Relaxed structures from a DFT study of a Ge vacancy near the interface of SiO2 on Si0.75Ge0.25(001) strained to Si

They can include metastable forms and reference structures, such as a clean host or a free molecule. Learned potentials proposed many of the starting structures, and made any amorphous part.

A periodic cell (Ge19H6O69Si113, charge -3, net moment 1 μB), relaxed in r2SCAN:
207
Lattice="10.8886 0 0 0 10.8886 0 0.5327 0.1803 30.2467" pbc="T T T"
O 2.818 8.211 0.154
O 8.331 2.718 0.255
Si 1.665 7.115 0.629
Si 1.298 1.305 0.745
Si 4.417 4.129 0.671
Si 3.94 9.329 0.66
Si 7.255 1.578 0.796
Si 7.465 7.401 0.777
Si 9.156 9.122 0.775
Si 9.439 3.791 0.868
Si 2.821 5.426 1.871
Si 2.833 0.051 2.001
Si 8.324 5.542 1.99
Si 0.103 8.214 1.997
Si 5.589 8.216 1.965
Si 5.691 2.783 2.086
Si 8.295 10.861 2.124
Si 0.044 2.617 2.207
Si 1.506 4.082 3.348
Si 4.213 6.79 3.287
Si 4.222 1.416 3.361
Si 7.01 4.168 3.427
Si 9.704 6.816 3.409
Si 1.475 9.564 3.377
Si 6.854 9.563 3.443
Si 9.611 1.29 3.556
Si 2.883 2.775 4.747
Si 2.874 8.181 4.686
Si 8.298 8.196 4.748
Ge 5.518 0.044 4.831
Si 8.313 2.772 4.817
Ge 0.153 5.426 4.798
Ge 5.542 5.463 4.78
Ge 0.124 10.828 4.878
Ge 1.523 1.407 6.185
Ge 6.936 1.439 6.231
Si 4.195 4.093 6.199
Si 9.666 4.074 6.216
Ge 1.547 6.85 6.183
Ge 6.949 6.853 6.197
Si 4.16 9.51 6.171
Si 9.61 9.485 6.236
Si 11.02 2.735 7.598
Si 5.57 2.805 7.61
Si 8.309 5.431 7.571
Si 2.903 5.479 7.595
Si 10.981 8.144 7.59
Si 5.533 8.209 7.573
Si 2.846 10.883 7.57
Si 8.279 10.882 7.594
Si 4.192 1.404 8.9
Si 1.526 4.089 8.924
Si 1.47 9.519 8.922
Si 6.955 9.489 8.949
Si 9.636 1.371 8.953
Si 6.904 4.181 8.992
Si 4.287 6.793 8.992
Si 9.573 6.847 8.957
Si 2.931 2.794 10.312
Si 8.287 2.781 10.297
Ge 10.974 5.422 10.274
Si 2.878 8.192 10.276
Ge 10.952 10.821 10.346
Ge 5.534 10.896 10.269
Si 8.007 7.925 10.388
Ge 5.928 5.813 10.554
Si 4.347 4.187 11.605
Si 9.479 9.359 11.57
Ge 1.549 1.38 11.652
Ge 6.896 1.416 11.706
Si 9.588 4.136 11.732
Ge 1.518 6.793 11.674
Si 4.248 9.492 11.702
Si 5.771 8.046 12.825
Si 11.031 2.741 13.023
Si 2.962 5.428 13.033
Si 8.157 5.599 12.982
Si 10.896 8.097 12.979
Si 8.227 10.785 12.963
Si 5.535 2.824 13.13
Si 2.888 10.884 13.109
Si 9.613 1.275 14.213
Si 4.335 6.924 14.289
Si 1.416 9.416 14.273
Si 1.574 4.071 14.371
Si 7.024 4.16 14.445
Si 9.603 6.755 14.444
Si 6.847 9.469 14.363
Si 4.204 1.426 14.525
Si 2.825 8.142 15.648
Si 10.902 10.739 15.553
Si 8.373 2.641 15.664
Ge 11.098 5.422 15.78
Ge 5.771 5.725 15.796
Si 8.277 8.215 15.764
Si 3.036 2.975 15.909
Ge 5.598 10.908 15.867
O 1.072 0.847 16.323
Si 10.082 3.616 16.932
Si 4.218 4.607 17.048
Si 7.316 1.152 17.123
Si 1.832 6.565 17.084
Si 3.962 9.607 17.054
Si 9.411 9.744 17.056
Si 0.814 2.016 17.406
O 2.325 2.62 17.422
Ge 6.935 7.176 17.46
O 3.042 5.602 17.656
O 8.383 10.898 17.659
H 3.045 10.509 17.812
O 5.022 3.974 18.336
H 9.665 3.962 18.309
O 1.125 7.208 18.424
O 10.006 8.974 18.403
O 6.828 2.004 18.453
Si 5.346 8.558 18.568
O 0.339 1.264 18.776
Si 6.332 3.408 19.073
Si 10.645 7.671 19.123
O 7.554 4.481 19.166
O 9.6 6.419 19.191
Si 8.006 6.048 19.34
O 5.939 9.847 19.454
O 4.761 7.546 19.758
Si 10.917 1.259 20.339
O 5.849 3.123 20.59
O 11.051 8.136 20.637
O 9.325 1.196 20.716
Si 5.636 10.418 20.93
O 4.641 0.801 21.009
O 0.649 2.61 20.955
O 7.758 6.347 20.957
O 0.687 10.792 20.963
O 3.255 2.984 21.239
Si 4.721 2.361 21.436
Si 4.575 7.689 21.352
O 1.593 4.979 21.649
Si 10.921 9.44 21.57
O 7.025 10.918 21.578
O 3.051 7.285 21.735
Si 8.588 0.257 21.817
Si 1.785 3.358 21.804
O 4.932 9.218 21.784
O 9.338 9.711 21.831
O 5.53 6.698 22.203
Si 7.031 6.136 22.382
Si 2.338 6.093 22.553
O 6.998 4.578 22.863
O 5.21 2.55 22.979
O 0.761 9.175 22.987
O 8.751 0.945 23.271
O 1.556 2.85 23.324
O 3.476 5.266 23.358
O 7.724 6.981 23.592
O 1.343 6.713 23.663
Si 6.211 3.518 23.808
H 2.017 3.279 24.051
Si 0.667 8.089 24.169
O 10.029 7.769 24.515
O 7.219 2.573 24.649
Si 8.104 1.219 24.714
O 5.35 4.368 24.89
Si 3.936 5.137 24.89
Si 8.584 7.237 24.936
O 7.196 10.823 25.16
O 1.387 8.661 25.48
O 2.761 4.239 25.566
O 4.072 6.595 25.558
O 9.338 1.468 25.731
O 8.727 5.834 25.75
O 7.949 8.383 25.902
O 5.437 8.859 25.967
H 2.849 10.621 26.109
Si 6.886 9.582 26.169
O 0.768 2.72 26.399
Si 4.548 7.681 26.665
Si 2.146 9.46 26.664
Si 10.162 2.258 26.872
Si 2.045 3.596 26.868
O 9.355 3.63 27.205
Si 8.977 5.212 27.229
O 3.239 8.409 27.282
O 3.13 2.642 27.583
O 5.296 4.178 27.654
O 6.932 10.21 27.664
O 1.635 4.81 27.836
O 5.406 6.855 27.769
O 1.072 9.975 27.756
O 10.197 6.048 27.917
O 5.379 1.467 27.975
O 10.345 1.204 28.089
O 7.606 5.385 28.056
Si 4.582 2.844 28.27
Si 6.026 5.466 28.351
Si 6.157 0.256 28.749
Si 0.58 5.556 28.815
Si 11.033 10.796 28.809
O 9.932 9.784 29.431
O 1.379 6.762 29.524
O 5.1 10.214 29.542
H 7.721 7.364 29.58
O 7.226 0.966 29.713
O 4.442 3.144 29.847
O 10.896 4.472 29.849
O 5.772 5.383 29.946
H 2.363 2.46 30.033
O 1.016 0.394 30.062

A periodic cell (Ge19H6O69Si113, charge +1, net moment 1 μB), relaxed in r2SCAN:
207
Lattice="10.8886 0 0 0 10.8886 0 0.5327 0.1803 30.2467" pbc="T T T"
O 2.831 8.228 0.174
O 8.344 2.741 0.268
Si 4.423 4.139 0.645
Si 1.673 7.129 0.602
Si 3.953 9.351 0.644
Si 1.297 1.313 0.725
Si 7.267 1.594 0.769
Si 7.471 7.414 0.792
Si 9.164 9.137 0.77
Si 9.46 3.812 0.85
Si 2.831 5.445 1.857
Si 2.845 0.074 1.988
Si 8.345 5.557 1.992
Si 0.118 8.232 1.983
Si 5.597 8.248 1.972
Si 5.704 2.801 2.067
Si 8.308 10.886 2.114
Si 0.062 2.641 2.2
Si 4.233 1.444 3.344
Si 1.52 4.108 3.338
Si 4.219 6.809 3.272
Si 7.017 4.185 3.412
Si 9.727 6.841 3.401
Si 1.489 9.586 3.356
Si 6.867 9.606 3.438
Si 9.624 1.314 3.539
Si 2.898 2.801 4.733
Si 2.893 8.209 4.67
Si 8.31 8.223 4.721
Ge 5.529 0.089 4.833
Si 8.329 2.8 4.803
Ge 0.171 5.449 4.796
Ge 5.55 5.482 4.757
Ge 0.14 10.853 4.851
Ge 1.533 1.431 6.156
Ge 6.946 1.498 6.236
Si 4.216 4.123 6.183
Si 9.678 4.098 6.203
Ge 1.578 6.875 6.17
Ge 6.957 6.877 6.156
Si 4.171 9.543 6.153
Si 9.619 9.512 6.194
Si 8.311 5.472 7.544
Si 5.556 8.229 7.54
Si 11.011 8.192 7.54
Si 2.86 10.916 7.54
Si 0.144 2.757 7.572
Si 5.569 2.87 7.641
Si 2.922 5.481 7.594
Si 8.307 10.921 7.553
Si 4.202 1.426 8.881
Si 9.642 1.402 8.916
Si 1.538 4.098 8.905
Si 9.654 6.822 8.893
Si 1.475 9.558 8.877
Si 6.926 9.562 8.895
Si 6.966 4.248 9.037
Si 4.266 6.883 8.981
Si 8.279 8.176 10.209
Si 2.919 2.787 10.283
Si 8.286 2.758 10.298
Ge 11.014 5.428 10.268
Si 2.822 8.223 10.259
Ge 5.527 10.925 10.263
Ge 10.992 10.882 10.293
Ge 5.705 5.725 10.6
Si 4.184 9.534 11.639
Si 9.587 9.463 11.624
Ge 1.559 1.382 11.652
Ge 6.886 1.418 11.708
Si 4.265 4.129 11.713
Si 9.66 4.066 11.666
Ge 1.523 6.794 11.679
Si 5.579 8.008 12.78
Si 10.928 8.101 12.988
Si 8.213 10.791 12.957
Si 11.037 2.689 13.069
Si 8.355 5.333 13.138
Si 2.883 5.4 13.081
Si 2.869 10.876 13.13
Si 5.518 2.767 13.163
Si 9.584 1.254 14.234
Si 4.282 6.841 14.324
Si 1.418 9.415 14.3
Si 6.875 9.375 14.279
Si 1.542 4.025 14.418
Si 6.935 4.114 14.515
Si 9.618 6.804 14.463
Si 4.181 1.382 14.551
Si 10.889 10.729 15.58
Si 8.379 2.628 15.684
Si 2.822 8.135 15.657
Ge 11.06 5.381 15.795
Si 8.241 8.188 15.784
Ge 5.592 10.808 15.799
Ge 5.749 5.73 15.856
Si 3.023 2.934 15.961
O 1.043 0.881 16.293
Si 10.058 3.602 16.983
Si 7.272 1.122 17.098
Si 4.185 4.584 17.093
Si 1.795 6.571 17.089
Si 3.97 9.579 17.06
Si 9.392 9.733 17.077
Si 0.792 1.988 17.453
O 2.307 2.592 17.451
Ge 6.93 7.16 17.51
O 2.982 5.579 17.623
O 8.355 10.894 17.625
H 3.043 10.553 17.701
H 9.615 3.969 18.336
O 6.724 1.993 18.363
O 4.986 3.995 18.377
O 1.083 7.232 18.39
O 9.946 8.937 18.395
Si 5.331 8.56 18.62
O 11.172 1.197 18.763
Si 6.298 3.381 19.092
O 7.535 4.443 19.121
O 9.589 6.386 19.166
Si 10.612 7.658 19.153
Si 8.01 5.991 19.378
O 5.915 9.86 19.45
O 4.739 7.527 19.753
Si 10.918 1.233 20.362
O 5.866 3.058 20.594
O 11.029 8.13 20.637
O 9.33 1.185 20.73
O 0.691 2.598 20.881
O 4.63 0.777 21.033
O 7.755 6.3 20.96
Si 5.633 10.405 20.963
O 0.698 10.765 20.957
O 3.274 2.989 21.224
Si 4.559 7.657 21.37
Si 4.717 2.336 21.471
O 1.587 4.964 21.645
Si 10.927 9.428 21.604
O 7.036 10.897 21.565
O 3.035 7.261 21.725
Si 8.592 0.252 21.849
Si 1.795 3.345 21.79
O 4.941 9.183 21.778
O 9.347 9.707 21.852
O 5.527 6.655 22.174
Si 7.023 6.1 22.405
Si 2.328 6.071 22.566
O 6.997 4.542 22.859
O 5.213 2.532 23
O 0.784 9.149 22.996
O 8.744 0.955 23.285
O 1.544 2.8 23.286
O 3.479 5.25 23.355
O 7.706 6.963 23.593
O 1.342 6.692 23.677
Si 6.212 3.502 23.835
H 1.985 3.21 24.038
Si 0.66 8.065 24.188
O 10.012 7.754 24.485
Si 8.102 1.214 24.739
O 7.217 2.567 24.681
O 5.355 4.373 24.898
Si 3.932 5.129 24.892
Si 8.577 7.225 24.937
O 7.195 10.812 25.16
O 1.35 8.636 25.514
O 2.765 4.214 25.558
O 4.058 6.587 25.565
O 9.333 1.454 25.76
O 8.724 5.824 25.753
O 7.945 8.369 25.905
O 5.432 8.856 25.965
H 2.823 10.614 26.086
Si 6.884 9.569 26.162
O 0.765 2.717 26.404
Si 4.539 7.682 26.659
Si 2.138 9.454 26.665
Si 10.161 2.26 26.883
Si 2.043 3.591 26.862
O 9.358 3.631 27.233
Si 8.973 5.211 27.232
O 3.237 8.413 27.29
O 3.119 2.645 27.606
O 5.293 4.185 27.668
O 6.936 10.202 27.663
O 1.639 4.817 27.826
O 5.401 6.865 27.776
O 1.091 9.979 27.789
O 10.187 6.056 27.933
O 5.387 1.478 27.983
O 10.356 1.22 28.12
O 7.61 5.395 28.077
Si 4.579 2.849 28.265
Si 6.026 5.48 28.34
Si 6.172 0.264 28.727
Si 0.589 5.57 28.791
Si 11.037 10.802 28.81
O 9.931 9.789 29.443
O 1.389 6.776 29.519
H 7.712 7.354 29.607
O 5.121 10.234 29.556
O 7.24 0.968 29.713
O 4.442 3.142 29.858
O 10.934 4.502 29.871
H 2.358 2.462 30.01
O 5.772 5.402 29.95
O 0.989 0.382 30.11

A periodic cell (Ge19H6O69Si113, charge +2), relaxed in r2SCAN:
207
Lattice="10.8886 0 0 0 10.8886 0 0.5327 0.1803 30.2467" pbc="T T T"
O 2.824 8.213 0.172
O 8.339 2.727 0.266
Si 4.414 4.128 0.631
Si 1.664 7.114 0.589
Si 3.944 9.336 0.633
Si 1.284 1.291 0.717
Si 7.26 1.579 0.758
Si 9.457 3.795 0.842
Si 7.457 7.388 0.788
Si 9.148 9.116 0.754
Si 2.821 5.43 1.845
Si 2.834 0.056 1.981
Si 8.338 5.533 1.991
Si 0.105 8.215 1.969
Si 5.581 8.228 1.963
Si 5.694 2.785 2.054
Si 8.296 10.866 2.101
Si 0.055 2.622 2.193
Si 4.224 1.428 3.327
Si 1.515 4.09 3.323
Si 4.199 6.792 3.265
Si 1.473 9.567 3.346
Si 7.006 4.157 3.408
Si 9.72 6.824 3.389
Si 6.857 9.581 3.421
Si 9.614 1.289 3.526
Si 2.888 2.781 4.718
Ge 5.539 5.464 4.738
Si 2.866 8.192 4.665
Si 8.301 8.203 4.705
Ge 5.512 0.061 4.808
Si 8.322 2.764 4.798
Ge 0.164 5.426 4.776
Ge 0.13 10.835 4.844
Ge 1.525 1.414 6.146
Ge 6.948 6.857 6.133
Si 4.149 9.531 6.134
Ge 6.933 1.444 6.221
Si 4.207 4.107 6.162
Si 9.683 4.069 6.18
Ge 1.548 6.852 6.171
Si 9.604 9.488 6.186
Si 8.31 5.442 7.498
Si 5.537 8.213 7.5
Si 10.985 8.184 7.547
Si 2.845 10.9 7.534
Si 0.142 2.736 7.565
Si 5.549 2.823 7.596
Si 2.905 5.456 7.574
Si 8.309 10.887 7.561
Si 4.183 1.419 8.873
Si 9.641 1.379 8.916
Si 1.531 4.085 8.901
Si 9.619 6.774 8.899
Si 4.251 6.881 8.942
Si 1.47 9.535 8.881
Si 6.869 9.541 8.894
Si 6.992 4.163 8.95
Si 8.237 8.156 10.191
Si 8.3 2.744 10.291
Si 2.917 2.788 10.282
Ge 11.02 5.42 10.272
Si 2.833 8.215 10.262
Ge 5.519 10.947 10.264
Ge 10.98 10.857 10.29
Ge 5.717 5.625 10.399
Si 4.168 9.569 11.637
Ge 1.547 1.379 11.658
Ge 6.892 1.426 11.707
Si 4.294 4.146 11.705
Si 9.663 4.064 11.669
Ge 1.524 6.801 11.677
Si 9.552 9.434 11.653
Si 5.559 8.199 12.918
Si 10.935 8.102 13
Si 8.222 10.823 12.975
Si 11.052 2.709 13.075
Si 2.914 5.431 13.066
Si 2.863 10.902 13.145
Si 5.539 2.786 13.163
Si 8.386 5.34 13.154
Si 9.606 1.278 14.245
Si 4.307 6.853 14.339
Si 1.425 9.426 14.307
Si 1.568 4.051 14.41
Si 6.904 9.47 14.371
Si 6.947 4.132 14.525
Si 9.63 6.819 14.484
Si 4.189 1.41 14.553
Si 10.904 10.747 15.593
Si 8.395 2.65 15.696
Si 2.836 8.153 15.663
Ge 11.083 5.395 15.799
Si 8.26 8.207 15.817
Ge 5.776 5.752 15.87
Ge 5.585 10.876 15.859
Si 3.035 2.961 15.963
O 1.064 0.905 16.287
Si 10.08 3.618 16.991
Si 7.291 1.156 17.134
Si 4.204 4.602 17.102
Si 1.812 6.586 17.102
Si 3.968 9.599 17.078
Si 9.416 9.755 17.104
O 2.322 2.613 17.45
Si 0.811 1.998 17.463
Ge 6.945 7.18 17.535
O 3.002 5.597 17.628
O 8.37 10.914 17.631
H 3.021 10.553 17.718
H 9.634 4.005 18.337
O 6.767 2.021 18.403
O 5.016 4.007 18.371
O 1.097 7.251 18.392
O 9.973 8.964 18.417
Si 5.334 8.576 18.634
O 11.188 1.194 18.76
Si 6.319 3.41 19.118
O 7.557 4.469 19.133
O 9.605 6.414 19.176
Si 10.635 7.68 19.174
Si 8.031 6.012 19.405
O 5.92 9.88 19.447
O 4.744 7.54 19.757
Si 10.932 1.244 20.366
O 5.868 3.098 20.612
O 9.344 1.195 20.729
O 11.059 8.148 20.653
O 0.702 2.62 20.855
O 4.646 0.801 21.024
O 7.769 6.319 20.979
Si 5.642 10.425 20.966
O 0.716 10.783 20.969
O 3.278 3.004 21.226
Si 4.563 7.673 21.379
Si 4.721 2.356 21.481
O 1.593 4.983 21.634
Si 10.946 9.447 21.622
O 7.051 10.906 21.557
O 3.041 7.277 21.729
Si 1.796 3.364 21.782
O 4.947 9.201 21.774
Si 8.604 0.264 21.85
O 9.363 9.721 21.853
O 5.533 6.67 22.176
Si 7.026 6.112 22.422
Si 2.332 6.083 22.567
O 6.998 4.553 22.87
O 5.216 2.54 23.009
O 0.793 9.166 23.017
O 8.744 0.968 23.286
O 1.528 2.813 23.272
O 3.481 5.257 23.353
O 7.706 6.976 23.606
O 1.344 6.701 23.676
Si 6.214 3.51 23.847
H 1.969 3.211 24.03
Si 0.665 8.07 24.198
O 10.017 7.757 24.492
Si 8.097 1.213 24.741
O 7.217 2.571 24.691
O 5.352 4.38 24.906
Si 3.925 5.128 24.893
Si 8.582 7.228 24.947
O 7.189 10.809 25.153
O 2.758 4.206 25.549
O 1.355 8.628 25.529
O 4.04 6.583 25.573
O 9.324 1.44 25.768
O 8.723 5.822 25.756
O 7.952 8.371 25.916
O 5.434 8.844 25.954
H 2.817 10.62 26.095
Si 6.881 9.565 26.154
O 0.758 2.704 26.397
Si 4.538 7.679 26.658
Si 2.142 9.454 26.673
Si 10.156 2.25 26.882
Si 2.035 3.58 26.85
O 9.357 3.623 27.236
Si 8.966 5.201 27.231
O 3.247 8.421 27.302
O 3.109 2.635 27.6
O 5.28 4.178 27.667
O 6.926 10.195 27.658
O 1.63 4.804 27.82
O 5.399 6.861 27.776
O 1.094 9.971 27.803
O 10.175 6.047 27.942
O 5.377 1.472 27.982
O 10.354 1.215 28.127
O 7.603 5.381 28.077
Si 4.566 2.84 28.257
Si 6.019 5.472 28.333
Si 6.162 0.255 28.717
Si 0.583 5.556 28.783
Si 11.025 10.79 28.809
O 9.913 9.771 29.433
O 1.382 6.764 29.512
H 7.695 7.314 29.608
O 5.113 10.228 29.555
O 7.232 0.954 29.708
O 4.426 3.13 29.855
O 10.937 4.492 29.876
O 5.764 5.392 29.947
H 2.346 2.43 29.993
O 0.957 0.357 30.131

A periodic cell (Ge19H6O69Si113, net moment 2 μB), relaxed in r2SCAN:
207
Lattice="10.8886 0 0 0 10.8886 0 0.5327 0.1803 30.2467" pbc="T T T"
O 8.324 2.724 0.248
O 2.82 8.203 0.155
Si 4.405 4.123 0.641
Si 1.66 7.109 0.596
Si 3.938 9.328 0.631
Si 1.281 1.292 0.718
Si 7.25 1.577 0.762
Si 9.441 3.791 0.838
Si 7.455 7.393 0.774
Si 9.148 9.118 0.757
Si 2.811 5.423 1.852
Si 2.828 0.048 1.975
Si 8.326 5.536 1.976
Si 0.103 8.212 1.971
Si 5.582 8.223 1.955
Si 5.684 2.779 2.059
Si 8.292 10.868 2.101
Si 0.04 2.618 2.185
Si 4.214 1.412 3.329
Si 1.491 4.081 3.327
Si 4.205 6.785 3.261
Si 1.473 9.563 3.349
Si 7 4.162 3.402
Si 9.711 6.82 3.383
Si 6.854 9.579 3.421
Si 9.609 1.292 3.532
Si 2.867 2.763 4.71
Ge 5.535 5.46 4.749
Si 2.876 8.181 4.663
Si 8.308 8.21 4.707
Ge 5.51 0.051 4.816
Si 8.308 2.775 4.798
Ge 0.136 5.421 4.786
Ge 0.126 10.831 4.846
Si 4.182 4.08 6.144
Ge 1.55 6.845 6.147
Ge 6.957 6.863 6.13
Si 4.156 9.508 6.149
Ge 1.513 1.403 6.16
Ge 6.929 1.453 6.216
Si 9.643 4.074 6.21
Si 9.615 9.495 6.199
Si 5.553 8.185 7.534
Si 11.01 8.159 7.541
Si 2.852 10.88 7.542
Si 11.011 2.742 7.575
Si 5.536 2.827 7.601
Si 2.901 5.446 7.561
Si 8.259 5.452 7.559
Si 8.288 10.902 7.562
Si 4.188 1.394 8.878
Si 9.602 1.415 8.924
Si 1.528 4.074 8.903
Si 4.354 6.71 8.918
Si 9.65 6.8 8.884
Si 1.513 9.49 8.888
Si 6.92 9.531 8.898
Si 6.783 4.285 8.991
Si 8.255 8.119 10.226
Si 2.913 2.764 10.283
Si 8.208 2.84 10.309
Ge 11.002 5.404 10.269
Si 2.933 8.119 10.275
Ge 5.527 10.91 10.267
Ge 10.991 10.858 10.303
Ge 6.873 6.678 11.566
Si 9.579 9.444 11.629
Ge 1.549 1.372 11.671
Ge 6.887 1.417 11.706
Si 4.291 4.096 11.662
Si 9.653 4.066 11.706
Ge 1.53 6.778 11.667
Si 4.181 9.547 11.675
Si 5.569 8.172 12.941
Si 11.043 2.709 13.037
Si 2.948 5.422 13.042
Si 10.941 8.095 12.99
Si 8.229 10.812 12.97
Si 8.306 5.428 13.064
Si 2.865 10.889 13.121
Si 5.534 2.783 13.158
Si 9.61 1.277 14.239
Si 1.421 9.421 14.302
Si 1.574 4.045 14.382
Si 4.275 6.88 14.361
Si 6.885 9.486 14.388
Si 6.981 4.125 14.496
Si 9.637 6.79 14.469
Si 4.188 1.401 14.551
Si 10.899 10.74 15.576
Si 8.379 2.642 15.69
Si 2.81 8.151 15.689
Ge 11.096 5.403 15.782
Ge 5.772 5.73 15.835
Si 8.272 8.203 15.789
Si 3.031 2.957 15.934
Ge 5.591 10.887 15.874
O 1.071 0.872 16.299
Si 10.085 3.613 16.958
Si 7.302 1.148 17.134
Si 4.209 4.59 17.072
Si 1.814 6.564 17.104
Si 3.964 9.605 17.081
Si 9.417 9.742 17.081
Si 0.81 1.999 17.434
O 2.32 2.614 17.434
Ge 6.938 7.171 17.494
O 3.023 5.591 17.634
O 8.373 10.895 17.64
H 3.039 10.541 17.78
O 5.016 3.971 18.345
H 9.66 3.996 18.317
O 6.797 1.998 18.434
O 1.103 7.203 18.422
O 9.993 8.956 18.403
Si 5.342 8.562 18.606
O 11.198 1.216 18.76
Si 6.322 3.398 19.097
O 7.551 4.465 19.138
O 9.593 6.409 19.184
Si 10.633 7.664 19.156
Si 8.011 6.019 19.371
O 5.937 9.856 19.452
O 4.756 7.534 19.756
Si 10.92 1.243 20.348
O 5.854 3.108 20.602
O 11.045 8.136 20.648
O 9.33 1.189 20.717
O 0.673 2.61 20.891
Si 5.638 10.416 20.948
O 4.643 0.796 21.009
O 7.748 6.325 20.96
O 0.698 10.78 20.962
O 3.262 2.988 21.227
Si 4.563 7.675 21.364
Si 4.716 2.352 21.457
O 1.587 4.976 21.634
Si 10.929 9.44 21.599
O 7.034 10.907 21.572
O 3.039 7.275 21.721
Si 8.593 0.258 21.835
Si 1.785 3.356 21.786
O 4.932 9.205 21.774
O 9.347 9.713 21.846
O 5.523 6.679 22.19
Si 7.019 6.116 22.399
Si 2.329 6.082 22.552
O 6.991 4.558 22.861
O 5.206 2.538 22.993
O 0.776 9.166 23.003
O 8.747 0.96 23.276
O 1.532 2.824 23.289
O 3.474 5.256 23.347
O 7.708 6.971 23.593
O 1.341 6.701 23.664
Si 6.206 3.508 23.825
H 1.986 3.234 24.032
Si 0.66 8.071 24.181
O 10.016 7.752 24.493
Si 8.094 1.212 24.724
O 7.211 2.568 24.669
O 5.345 4.372 24.894
Si 3.924 5.127 24.884
Si 8.577 7.226 24.934
O 7.185 10.809 25.144
O 2.754 4.211 25.546
O 1.359 8.633 25.507
O 4.044 6.582 25.563
O 8.715 5.822 25.749
O 9.32 1.446 25.752
O 7.946 8.372 25.901
O 5.43 8.845 25.952
Si 6.878 9.567 26.149
H 2.82 10.616 26.091
O 0.753 2.706 26.39
Si 4.536 7.676 26.654
Si 2.136 9.451 26.663
Si 2.031 3.583 26.847
Si 10.151 2.249 26.873
O 9.35 3.623 27.22
Si 8.962 5.202 27.225
O 3.239 8.414 27.287
O 3.107 2.635 27.587
O 6.923 10.2 27.649
O 5.277 4.175 27.656
O 1.623 4.807 27.811
O 5.396 6.855 27.767
O 1.079 9.968 27.779
O 10.174 6.046 27.927
O 5.369 1.467 27.972
O 10.346 1.208 28.107
O 7.596 5.376 28.066
Si 4.563 2.838 28.255
Si 6.013 5.466 28.335
Si 6.153 0.252 28.719
Si 0.575 5.553 28.786
Si 11.021 10.787 28.802
O 9.913 9.771 29.425
O 1.377 6.758 29.508
O 5.102 10.215 29.538
H 7.701 7.342 29.585
O 7.222 0.954 29.701
O 4.422 3.131 29.845
O 10.918 4.478 29.854
O 5.756 5.385 29.942
H 2.342 2.433 29.994
O 0.971 0.362 30.1
